Relaxed surfaces of AsBrBe2 (I-42d)

Miller indices refer to the conventional cell with roughly a = 5.2 Å, c = 10.3 Å. A slab's termination, or an adsorbate's site, needn't be the most stable one. Unless it was free, the lattice is the bulk crystal's, which may come from another functional.

A (101) slab (6 As, 12 Be and 6 Br atoms), relaxed in r2SCAN+rVV10 with the first 8 atoms held:
24
Lattice="5.2744 0 0 -2.6372 5.9357 0 0 0 27.2744" pbc="T T F"
Br 0 2.421 11.675
Be 3.721 0.644 12.266
Br 2.637 4.803 12.856
Be 1.319 2.921 13.658
As 2.637 1.249 14.038
Be -1.084 5.408 14.628
As 0 3.631 15.219
Be 3.956 1.959 15.599
Br 0.092 4.682 6.966
Br 0.007 1.252 8.091
Be -0.979 3.215 8.071
Be 1.293 5.291 8.862
As 2.616 3.605 9.307
Be 1.571 1.783 9.859
As 2.646 0.021 10.493
Be -1.351 4.32 10.905
Br 0.019 0.09 16.322
Be 1.03 4.579 16.84
Br 2.898 2.4 17.779
As 0.174 4.812 18.816
Be 1.661 0.709 18.996
Be -0.567 2.809 19.217
Be 1.719 5.817 19.848
As 0.331 1.383 20.521

A (101) slab (12 As, 24 Be and 12 Br atoms), relaxed in r2SCAN+rVV10 with the first 18 atoms held:
48
Lattice="5.2744 0 0 0 11.8714 0 0 0 28.0756" pbc="T T F"
Be 3.721 0.644 11.675
Be 1.084 6.579 11.675
Br 2.637 4.803 12.266
Br 0 10.738 12.266
Be 1.319 2.921 13.067
Be 3.956 8.857 13.067
As 2.637 1.249 13.447
As 0 7.185 13.447
Be 4.191 5.408 14.038
Be 1.554 11.344 14.038
As 0 3.631 14.628
As 2.637 9.567 14.628
Be 3.956 1.959 15.009
Be 1.319 7.894 15.009
Br 0 0.077 15.81
Br 2.637 6.013 15.81
Be 1.084 4.236 16.4
Be 3.721 10.172 16.4
Br 0.18 0.979 7.422
Br 2.742 7.035 7.538
As 2.808 3.433 8.225
Be 0.906 7.544 8.478
Be 4.367 11.374 8.523
Be 1.73 5.158 8.596
As 5.26 9.406 8.664
Be 1.802 1.627 8.821
Be 4.084 7.766 9.422
Be 4.215 3.96 9.718
As 0.05 5.938 9.821
As 2.724 11.826 9.854
Be 1.368 10.178 10.187
Br 5.255 2.424 11.026
Br 2.636 8.301 11.12
Br 2.618 2.456 17.049
Br 5.273 8.45 16.956
Be 4.005 6.574 17.889
As 0.087 4.925 18.221
As 2.687 10.813 18.255
Be 1.578 0.92 18.358
Be 1.446 8.985 18.654
Be 4.439 3.253 19.254
As 2.623 7.345 19.412
Be 4.367 11.593 19.479
Be 1.729 5.377 19.553
Be 3.543 9.208 19.598
As 0.171 1.447 19.85
Br 0.105 9.717 20.538
Br 2.817 3.901 20.654

A (112) slab (8 As, 16 Be and 8 Br atoms), relaxed in r2SCAN+rVV10 with the first 12 atoms held:
32
Lattice="6.4952 0 0 0 7.4591 0 0 0 26.1137" pbc="T T F"
As 2.212 0 10.903
As 5.46 1.865 10.903
Br 2.212 3.73 10.903
Br 5.46 5.594 10.903
Be 5.573 2.031 13.057
Be 2.325 7.293 13.057
Be 2.134 3.896 13.329
Be 5.382 5.428 13.329
Br 0.071 0 13.956
Br 3.318 1.865 13.956
As 0.071 3.73 13.956
As 3.318 5.594 13.956
As 0.986 5.811 7.589
Be 0.054 3.935 7.708
Be 3.053 5.457 7.692
Br 4.282 0.051 7.834
Br 1.102 1.922 7.822
Be 3.259 1.964 7.786
As 4.382 3.765 7.821
Be 1.141 6.025 9.696
Be 4.419 3.565 10.041
Be 4.291 0.143 10.307
Be 1.068 1.761 10.382
Be 0.159 3.573 16.11
Be 0.05 0.065 16.175
Be 3.358 5.667 16.151
Be 3.291 1.735 16.744
Br 1.157 5.568 16.97
As 1.125 1.846 17.113
Br 4.355 3.725 17.063
As 4.46 7.382 17.12
Be 5.973 0.987 18.047

A (100) slab (16 As, 32 Be and 16 Br atoms), relaxed in r2SCAN+rVV10 with the first 24 atoms held:
64
Lattice="10.5487 0 0 5.2744 10.6353 0 0 0 24.4487" pbc="T T F"
Br 2.637 0 10.906
Br 7.912 0 10.906
As 5.274 2.659 10.906
As 10.549 2.659 10.906
As 2.637 5.318 10.906
As 7.912 5.318 10.906
Br 5.274 7.977 10.906
Br 10.549 7.977 10.906
Be 6.593 3.988 11.989
Be 11.867 3.988 11.989
Be 4.191 1.329 12.224
Be 9.465 1.329 12.224
Be 3.721 6.647 12.224
Be 8.995 6.647 12.224
Be 6.593 9.306 12.459
Be 11.867 9.306 12.459
As 0 0 13.543
As 5.274 0 13.543
Br 2.637 2.659 13.543
Br 7.912 2.659 13.543
Br 5.274 5.318 13.543
Br 10.549 5.318 13.543
As 7.912 7.977 13.543
As 13.186 7.977 13.543
As 5.202 0.21 7.846
As 13.259 7.767 7.846
Be 11.867 9.306 7.809
As 0.136 0.24 7.865
As 7.776 7.736 7.865
Br 2.634 2.74 8.34
Br 8.04 2.666 8.3
Br 5.277 5.236 8.34
Br 10.42 5.31 8.3
Be 9.267 9.237 8.406
Be 14.468 9.374 8.406
Be 6.593 9.306 8.577
Be 9.654 1.593 9.19
Be 8.806 6.383 9.19
Be 1.379 1.438 9.523
Be 6.533 6.539 9.523
Be 6.065 1.141 9.606
Be 12.395 6.835 9.606
Be 3.956 3.988 9.737
Be 9.23 3.988 9.707
Be 6.544 1.395 14.818
Be 11.916 6.582 14.818
Be 9.348 9.056 14.764
Be 14.386 9.556 14.764
Be 11.192 1.511 14.924
Be 7.268 6.466 14.924
Be 3.956 3.988 15.016
Be 4.474 0.688 15.498
Be 13.986 7.289 15.498
Br 7.823 0.135 16.092
Br 10.637 7.841 16.092
As 5.118 2.557 16.236
As 2.793 5.42 16.236
Be 9.23 3.988 16.264
Br 5.021 8.336 16.349
Br 8.165 10.276 16.349
Be 6.601 3.926 16.578
Be 11.86 4.051 16.578
As 10.583 2.439 16.756
As 7.877 5.538 16.756

A (211) slab (10 As, 20 Be and 10 Br atoms), relaxed in r2SCAN+rVV10 with the first 15 atoms held:
40
Lattice="6.4952 0 0 0.0706 9.8904 0 0 0 25.2288" pbc="T T F"
Be 3.396 5.596 10.487
As 4.354 1.422 10.98
Be 2.29 1.94 11.37
Br 3.318 7.781 11.556
Be 1.064 8.551 12.049
Br 2.212 4.25 12.131
Be 6.453 5.145 12.317
As 1.106 0.718 12.707
Be 5.537 1.362 12.79
As 0.071 7.078 13.283
Be 4.502 7.596 13.673
Br 5.46 3.546 13.858
Br 4.354 0.015 14.434
Be 3.205 4.317 14.352
Be 2.099 0.911 14.619
Br 5.549 6.411 6.948
Br 4.474 2.837 7.534
As 3.487 9.219 7.725
Be 3.617 7.08 7.786
Be 2.681 3.601 8.267
As 2.219 5.626 8.616
Be 0.075 5.935 8.792
Be 1.777 9.729 8.789
Br 1.216 2.079 9.124
Be 4.38 9.665 9.595
Be 5.103 2.991 9.704
Br 0.191 8.599 9.777
As 5.481 4.987 10.402
As 3.384 6.395 15.123
Be 1.232 6.999 15.112
As 2.23 2.828 15.647
Br 1.227 9.164 16.143
Be 0.323 3.221 16.609
Be 3.028 8.107 16.701
Br 0.216 5.655 16.818
Be 4.811 6.754 16.823
Be 3.837 2.575 16.993
Be 5.061 0.228 17.802
As 5.56 2.281 18.084
As 4.376 8.222 18.301
